Relaxed structures: LiTlSe2

Films of LiTlSe2 with (110) faces were cut to different thicknesses. Each has the bulk's composition, and bare surfaces. The in-plane lattice was held at the bulk's, and all atoms relaxed.

LiTlSe2 (I-42d), relaxed in HSE06 (VASP):
{"group": "I-42d", "cell": {"a": 6.018, "c": 12.021}, "sites": [["Li", "4a", 0, 0, 0], ["Se", "8d", 0.2351, 0.75, 0.125], ["Tl", "4b", 0, 0, 0.5]]}

The (110) surface of LiTlSe2 (I-42d), 4.2 Å film, relaxed in HSE06 (VASP):
8
Lattice="7.3643 0.0322 0 -2.4781 6.935 0 0 0 15.2808" pbc="T T F"
Se 4.818 4.08 6.406
Se 1.71 1.548 6.535
Li 2.551 3.784 7.555
Tl -1.768 6.248 7.606
Li 3.79 0.316 7.726
Tl -0.529 2.781 7.675
Se 0.471 5.015 8.745
Se 6.057 0.613 8.875

The (110) surface of LiTlSe2 (I-42d), 4.2 Å film, relaxed in PBEsol (Quantum ESPRESSO):
8
Lattice="7.3439 -0.0037 0 -2.5048 6.9035 0 0 0 15.2808" pbc="T T F"
Se 4.776 3.988 6.4
Se 1.706 1.552 6.519
Li 2.521 3.781 7.588
Tl -1.787 6.205 7.599
Li 3.773 0.329 7.692
Tl -0.534 2.754 7.682
Se 0.453 5.004 8.762
Se 6.028 0.536 8.88

The (110) surface of LiTlSe2 (I-42d), 4.2 Å film, relaxed in r2SCAN (VASP):
8
Lattice="7.3787 0.0232 0 -2.4914 6.9454 0 0 0 15.2808" pbc="T T F"
Se 4.817 4.056 6.395
Se 1.734 1.55 6.535
Li 2.531 3.817 7.535
Tl -1.775 6.245 7.591
Li 3.777 0.344 7.746
Tl -0.529 2.773 7.69
Se 0.488 5.023 8.746
Se 6.062 0.583 8.885

The (110) surface of LiTlSe2 (I-42d), 6.3 Å film, relaxed in HSE06 (VASP):
12
Lattice="7.3643 0.0322 0 -2.4781 6.935 0 0 0 17.3905" pbc="T T F"
Se 2.592 1.037 6.447
Se 4.861 4.422 6.475
Li 2.47 3.499 6.746
Tl -2.068 6.914 7.054
Se 1.149 4.519 8.649
Li 3.477 0.16 8.695
Se 5.95 0.897 8.742
Tl 6.05 3.552 8.695
Tl 2.602 3.105 10.336
Li 4.881 6.936 10.644
Se 2.351 0.693 10.943
Se 4.828 4.374 10.915

The (110) surface of LiTlSe2 (I-42d), 6.3 Å film, relaxed in PBEsol (Quantum ESPRESSO):
12
Lattice="7.3439 -0.0037 0 -2.5048 6.9035 0 0 0 17.3905" pbc="T T F"
Se 2.623 1.044 6.469
Se 4.837 4.364 6.463
Li 2.452 3.494 6.782
Tl -2.075 6.894 7.082
Li 3.441 0.16 8.695
Se 5.899 0.842 8.732
Tl 6.012 3.504 8.695
Se 1.133 4.52 8.658
Tl 2.575 3.049 10.308
Li 4.808 6.855 10.609
Se 2.332 0.628 10.922
Se 4.803 4.315 10.928

The (110) surface of LiTlSe2 (I-42d), 6.3 Å film, relaxed in r2SCAN (VASP):
12
Lattice="7.3787 0.0232 0 -2.4914 6.9454 0 0 0 17.3905" pbc="T T F"
Se 2.6 1.034 6.45
Se 4.864 4.408 6.457
Li 2.471 3.501 6.735
Tl -2.083 6.92 7.064
Se 1.152 4.539 8.632
Li 3.474 0.163 8.695
Tl 6.058 3.549 8.695
Se 5.947 0.878 8.759
Tl 2.606 3.109 10.327
Li 4.881 6.937 10.655
Se 2.357 0.687 10.94
Se 4.843 4.378 10.933

The (110) surface of LiTlSe2 (I-42d), 8.4 Å film, relaxed in HSE06 (VASP):
16
Lattice="7.3643 0.0322 0 -2.4781 6.935 0 0 0 19.5002" pbc="T T F"
Se 2.509 0.943 6.281
Se 4.814 4.357 6.49
Li 2.487 3.345 6.877
Tl -2.093 6.846 7.105
Li 3.596 0.121 8.413
Se 1.123 4.461 8.646
Tl 6.019 3.499 8.677
Se 6.012 0.846 8.869
Se 2.33 0.829 10.631
Tl 2.337 3.483 10.823
Se 4.805 4.477 10.855
Li 7.278 0.137 11.087
Tl 1.589 6.862 12.396
Li 6.169 3.361 12.623
Se 1.132 4.341 13.01
Se 6.192 0.959 13.219

The (110) surface of LiTlSe2 (I-42d), 8.4 Å film, relaxed in PBEsol (Quantum ESPRESSO):
16
Lattice="7.3439 -0.0037 0 -2.5048 6.9035 0 0 0 19.5002" pbc="T T F"
Se 2.507 0.923 6.279
Se 4.773 4.278 6.495
Li 2.456 3.304 6.921
Tl -2.114 6.801 7.158
Li 3.59 0.132 8.4
Se 1.1 4.471 8.641
Tl 5.982 3.448 8.695
Se 5.987 0.789 8.929
Se 2.315 0.791 10.571
Tl 2.31 3.45 10.805
Se 4.772 4.469 10.859
Li 7.262 0.13 11.1
Tl 1.558 6.799 12.342
Li 6.128 3.302 12.579
Se 1.101 4.28 13.005
Se 6.179 0.921 13.221

The (110) surface of LiTlSe2 (I-42d), 8.4 Å film, relaxed in r2SCAN (VASP):
16
Lattice="7.3787 0.0232 0 -2.4914 6.9454 0 0 0 19.5002" pbc="T T F"
Se 2.516 0.936 6.274
Se 4.821 4.35 6.477
Li 2.5 3.343 6.864
Tl -2.107 6.86 7.124
Li 3.602 0.117 8.406
Se 1.123 4.477 8.623
Tl 6.019 3.5 8.686
Se 6.01 0.83 8.9
Se 2.321 0.819 10.601
Tl 2.33 3.488 10.814
Se 4.812 4.488 10.878
Li 7.292 0.129 11.094
Tl 1.582 6.871 12.376
Li -1.19 3.332 12.636
Se 1.132 4.338 13.023
Se 6.205 0.948 13.226

The (110) surface of LiTlSe2 (I-42d), 10.5 Å film, relaxed in HSE06 (VASP):
20
Lattice="7.3643 0.0322 0 -2.4781 6.935 0 0 0 21.6099" pbc="T T F"
Se 2.573 0.965 6.27
Se 4.847 4.348 6.53
Li 2.51 3.356 6.899
Tl -2.041 6.851 7.023
Li 3.608 0.153 8.442
Se 1.14 4.5 8.645
Se 6.029 0.851 8.75
Tl 6.049 3.509 8.738
Se 2.388 0.884 10.65
Li 7.316 0.066 10.805
Tl 2.358 3.543 10.805
Se 4.868 4.421 10.96
Tl 3.647 0.085 12.872
Se 6.139 1.009 12.86
Se 1.044 4.363 12.965
Li 5.971 3.523 13.168
Tl -2.25 6.553 14.587
Li 2.586 3.464 14.711
Se 2.449 0.929 15.08
Se 4.856 4.22 15.34

The (110) surface of LiTlSe2 (I-42d), 10.5 Å film, relaxed in PBEsol (Quantum ESPRESSO):
20
Lattice="7.3439 -0.0037 0 -2.5048 6.9035 0 0 0 21.6099" pbc="T T F"
Se 2.563 0.943 6.261
Se 4.804 4.255 6.573
Li 2.465 3.313 6.94
Tl -2.067 6.801 7.081
Li 3.586 0.161 8.421
Se 1.113 4.507 8.651
Se 5.992 0.779 8.805
Tl 6.013 3.447 8.794
Se 2.378 0.856 10.589
Li 7.322 0.012 10.805
Tl 2.324 3.517 10.805
Se 4.844 4.372 11.021
Tl 3.646 0.073 12.815
Se 6.147 1.001 12.804
Se 0.981 4.319 12.959
Li 5.909 3.473 13.189
Tl -2.259 6.526 14.528
Li 2.564 3.454 14.67
Se 2.475 0.934 15.037
Se 4.826 4.169 15.349

The (110) surface of LiTlSe2 (I-42d), 10.5 Å film, relaxed in r2SCAN (VASP):
20
Lattice="7.3787 0.0232 0 -2.4914 6.9454 0 0 0 21.6099" pbc="T T F"
Se 2.591 0.952 6.271
Se 4.848 4.335 6.521
Li 2.509 3.352 6.876
Tl -2.049 6.859 7.035
Li 3.62 0.144 8.451
Se 1.137 4.513 8.626
Se 6.03 0.834 8.766
Tl 6.046 3.509 8.751
Se 2.378 0.878 10.624
Li 7.326 0.06 10.805
Tl 2.347 3.552 10.805
Se 4.872 4.433 10.985
Se 6.157 1.014 12.844
Tl 3.647 0.089 12.859
Se 1.032 4.362 12.983
Li 5.985 3.516 13.159
Tl -2.26 6.559 14.575
Li 2.59 3.468 14.734
Se 2.463 0.933 15.089
Se 4.875 4.208 15.339
